Relaxed surfaces of NiTiF8 (Pmmn)

Miller indices refer to the conventional cell with roughly a = 6.3 Å, b = 6.5 Å, c = 5.8 Å. A slab's termination, or an adsorbate's site, needn't be the most stable one. Unless it was free, the lattice is the bulk crystal's, which may come from another functional.

A (001) slab (32 F, 4 Ni and 4 Ti atoms), relaxed in r2SCAN+rVV10:
40
Lattice="6.3373 0 0 0 6.3764 0 0 0 25.8518" pbc="T T F"
F 0 1.905 7.339
F 0 4.472 7.339
Ti 0 3.188 8.494
F 1.233 0 8.846
F 5.104 0 8.846
F 1.896 3.188 8.8
F 4.442 3.188 8.8
Ni 0 0 10.025
F 0 1.788 10.039
F 0 4.589 10.039
F 3.169 1.402 10.146
F 3.169 4.974 10.146
Ni 3.169 3.188 10.164
F 1.934 3.188 11.345
F 4.403 3.188 11.345
F 1.286 0 11.377
F 5.051 0 11.377
Ti 3.169 0 11.695
F 3.169 1.29 12.848
F 3.169 5.087 12.848
F 0 1.898 13.004
F 0 4.478 13.004
Ti 0 3.188 14.156
F 1.235 0 14.507
F 5.103 0 14.507
F 1.882 3.188 14.475
F 4.455 3.188 14.475
Ni 0 0 15.687
F 0 1.786 15.706
F 0 4.591 15.706
F 3.169 1.4 15.813
Ni 3.169 3.188 15.827
F 3.169 4.976 15.813
F 1.936 3.188 17.006
F 4.402 3.188 17.006
F 1.273 0 17.052
F 5.064 0 17.052
Ti 3.169 0 17.358
F 3.169 1.283 18.513
F 3.169 5.093 18.513

A (001) slab (48 F, 6 Ni and 6 Ti atoms), relaxed in r2SCAN+rVV10 with the first 24 atoms held:
60
Lattice="6.3373 0 0 0 6.3764 0 0 0 31.4994" pbc="T T F"
F 3.169 1.289 12.854
F 3.169 5.088 12.854
F 0 1.9 12.998
F 0 4.477 12.998
Ti 0 3.188 14.151
F 1.234 0 14.494
F 5.104 0 14.494
F 1.884 3.188 14.473
F 4.453 3.188 14.473
Ni 0 0 15.677
F 0 1.786 15.694
F 0 4.59 15.694
F 3.169 1.402 15.805
Ni 3.169 3.188 15.823
F 3.169 4.974 15.805
F 1.285 0 17.027
F 5.053 0 17.027
F 1.935 3.188 17.005
F 4.402 3.188 17.005
Ti 3.169 0 17.348
F 3.169 1.289 18.502
F 3.169 5.088 18.502
F 0 1.9 18.645
F 0 4.477 18.645
F 0 1.905 7.344
F 0 4.472 7.344
Ti 0 3.188 8.498
F 1.233 0 8.849
F 5.104 0 8.849
F 1.895 3.188 8.805
F 4.442 3.188 8.805
Ni 0 0 10.028
F 0 1.788 10.043
F 0 4.589 10.043
F 3.169 1.403 10.152
Ni 3.169 3.188 10.17
F 3.169 4.974 10.152
F 1.287 0 11.38
F 5.051 0 11.38
F 1.935 3.188 11.351
F 4.402 3.188 11.351
Ti 3.169 0 11.701
Ti 0 3.188 19.799
F 1.234 0 20.148
F 5.104 0 20.148
F 1.882 3.188 20.12
F 4.455 3.188 20.12
Ni 0 0 21.33
F 0 1.785 21.347
F 0 4.591 21.347
F 3.169 1.4 21.456
Ni 3.169 3.188 21.471
F 3.169 4.976 21.456
F 1.273 0 22.694
F 5.064 0 22.694
F 1.935 3.188 22.65
F 4.402 3.188 22.65
Ti 3.169 0 23.001
F 3.169 1.283 24.155
F 3.169 5.093 24.155
